Relaxed crystal structures

Sc2Ir12Si7 (P-6), relaxed in r2SCAN:
{"group": "P-6", "cell": {"a": 9.644, "c": 3.806}, "sites": [["Sc", "1a", 0, 0, 0], ["Sc", "1d", "1/3", "2/3", 0.5], ["Ir", "3j", 0.1123, 0.4017, 0], ["Ir", "3j", 0.3947, 0.212, 0], ["Ir", "3k", 0.0487, 0.778, 0.5], ["Ir", "3k", 0.5273, 0.0829, 0.5], ["Si", "1e", "2/3", "1/3", 0], ["Si", "3j", 0.0751, 0.6241, 0], ["Si", "3k", 0.2577, 0.0412, 0.5]]}

Ce2Co12Ge7 (P-6), relaxed in r2SCAN:
{"group": "P-6", "cell": {"a": 9.275, "c": 3.851}, "sites": [["Ce", "1a", 0, 0, 0], ["Ce", "1d", "1/3", "2/3", 0.5], ["Co", "3j", 0.1039, 0.3874, 0], ["Co", "3j", 0.3857, 0.1943, 0], ["Co", "3k", 0.0383, 0.7577, 0.5], ["Co", "3k", 0.5694, 0.1338, 0.5], ["Ge", "1e", "2/3", "1/3", 0], ["Ge", "3j", 0.0591, 0.6165, 0], ["Ge", "3k", 0.2676, 0.0348, 0.5]]}

Ce2Ir12Si7 (P-6), relaxed in r2SCAN:
{"group": "P-6", "cell": {"a": 9.745, "c": 3.865}, "sites": [["Ce", "1a", 0, 0, 0], ["Ce", "1d", "1/3", "2/3", 0.5], ["Ir", "3j", 0.1116, 0.3999, 0], ["Ir", "3j", 0.3958, 0.2101, 0], ["Ir", "3k", 0.0472, 0.7772, 0.5], ["Ir", "3k", 0.5253, 0.0747, 0.5], ["Si", "1e", "2/3", "1/3", 0], ["Si", "3j", 0.0681, 0.6238, 0], ["Si", "3k", 0.265, 0.0406, 0.5]]}

Sc2Co12Si7 (P-6), relaxed in r2SCAN:
{"group": "P-6", "cell": {"a": 8.952, "c": 3.593}, "sites": [["Sc", "1a", 0, 0, 0], ["Sc", "1d", "1/3", "2/3", 0.5], ["Co", "3j", 0.1021, 0.3885, 0], ["Co", "3j", 0.3868, 0.2069, 0], ["Co", "3k", 0.0491, 0.7654, 0.5], ["Co", "3k", 0.5497, 0.1182, 0.5], ["Si", "1e", "2/3", "1/3", 0], ["Si", "3j", 0.0704, 0.6199, 0], ["Si", "3k", 0.2607, 0.0414, 0.5]]}

Sc2Ir12Ge7 (P-6), relaxed in r2SCAN:
{"group": "P-6", "cell": {"a": 9.882, "c": 3.853}, "sites": [["Sc", "1a", 0, 0, 0], ["Sc", "1d", "1/3", "2/3", 0.5], ["Ir", "3j", 0.1123, 0.4, 0], ["Ir", "3j", 0.3937, 0.2117, 0], ["Ir", "3k", 0.0481, 0.7769, 0.5], ["Ir", "3k", 0.528, 0.0835, 0.5], ["Ge", "1e", "2/3", "1/3", 0], ["Ge", "3j", 0.0769, 0.6225, 0], ["Ge", "3k", 0.2545, 0.0412, 0.5]]}

Ce2Co12Si7 (P-6), relaxed in r2SCAN:
{"group": "P-6", "cell": {"a": 9.078, "c": 3.696}, "sites": [["Ce", "1a", 0, 0, 0], ["Ce", "1d", "1/3", "2/3", 0.5], ["Co", "3j", 0.1046, 0.3931, 0], ["Co", "3j", 0.3899, 0.2003, 0], ["Co", "3k", 0.041, 0.7632, 0.5], ["Co", "3k", 0.5602, 0.1252, 0.5], ["Si", "1e", "2/3", "1/3", 0], ["Si", "3j", 0.0588, 0.6212, 0], ["Si", "3k", 0.272, 0.0366, 0.5]]}

Ce2Ir12Ge7 (P-6), relaxed in r2SCAN:
{"group": "P-6", "cell": {"a": 9.955, "c": 3.937}, "sites": [["Ce", "1a", 0, 0, 0], ["Ce", "1d", "1/3", "2/3", 0.5], ["Ir", "3j", 0.1112, 0.3973, 0], ["Ir", "3j", 0.3941, 0.2101, 0], ["Ir", "3k", 0.0481, 0.7752, 0.5], ["Ir", "3k", 0.5272, 0.0787, 0.5], ["Ge", "1e", "2/3", "1/3", 0], ["Ge", "3j", 0.07, 0.6211, 0], ["Ge", "3k", 0.262, 0.0417, 0.5]]}

Sc2Co12Ge7 (P-6), relaxed in r2SCAN:
{"group": "P-6", "cell": {"a": 9.197, "c": 3.729}, "sites": [["Sc", "1a", 0, 0, 0], ["Sc", "1d", "1/3", "2/3", 0.5], ["Co", "3j", 0.0979, 0.3828, 0], ["Co", "3j", 0.383, 0.2045, 0], ["Co", "3k", 0.0475, 0.7598, 0.5], ["Co", "3k", 0.5538, 0.1213, 0.5], ["Ge", "1e", "2/3", "1/3", 0], ["Ge", "3j", 0.0756, 0.6198, 0], ["Ge", "3k", 0.2545, 0.0403, 0.5]]}
